Computed properties of Pd7Sn8 (P2/m)

The starting structure is a guess, made by putting other elements into another crystal's structure, and relaxing or resizing it with learned potentials.

Method
VASP relaxed the cell in r2SCAN, with PBE PAW potentials (Pd, Sn_d), a 450 eV cutoff, Gaussian smearing of 0.1 eV. That geometry also served for N12 (VASP). A copy was also relaxed with PBEsol (VASP) and the machine-learned potential PET-MAD-S 1.6.

Computing times, on virtual CPUs of a shared Intel Xeon server
Method | k-points | One run
r2SCAN (VASP) | 6×8×3 | 3.6 min on 16 CPUs
PBEsol (VASP) | 6×8×3 | 2.9 min on 8 CPUs
N12 (VASP) | 6×8×3 | 5.1 min on 6 CPUs
PET-MAD-S 1.6 | n/a | under 1 s on 1 CPU
One run is the wall time to compute the 15-atom cell from scratch, at fixed geometry with those k-points, plus any analysis of its bands, orbitals and charges, which differs between methods.

N12 is a nonseparable gradient functional of the Minnesota family, fitted to molecules and solids. The density of states is a broadened average over interpolated bands, and can be 20% or more from the value at the Fermi level itself.

Structure
The crystal is monoclinic (P2/m). Its primitive cell in extended XYZ format, in Å:
15
Lattice="5.5652 0 -0.0153 0 4.2492 0 -2.6394 0 12.7479" pbc="T T T"
Pd 0 0 0
Pd 2.783 0 -0.008
Pd -1.32 2.125 6.374
Pd 1.612 0 2.82
Pd 1.314 0 9.913
Pd -0.087 2.125 3.73
Pd 3.013 2.125 9.003
Sn -1.377 0 10.361
Sn 4.303 0 2.372
Sn 0.245 0 5.534
Sn 2.681 0 7.199
Sn 1.344 2.125 1.031
Sn 1.582 2.125 11.702
Sn 0.207 2.125 8.547
Sn 2.719 2.125 4.185

Properties
Method | Formation energy (eV/atom) | Volume per atom (Å³) | Bulk modulus (GPa) | Density of states within 0.4 eV of E_F (states/eV per atom)
r2SCAN | −0.444 | 20.09 | n/a | 0.35
PBEsol | −0.523 | 19.63 | n/a | 0.37
PET-MAD-S 1.6 | −0.455 | 20.20 | 85 | n/a
N12 | n/a | n/a | n/a | 0.39

It has no band gap in r2SCAN, and the states at the Fermi level are mainly Pd d and Sn p.

Stability
At 0 K, PET-MAD-S 1.6 finds no imaginary vibration in a supercell of 60 atoms.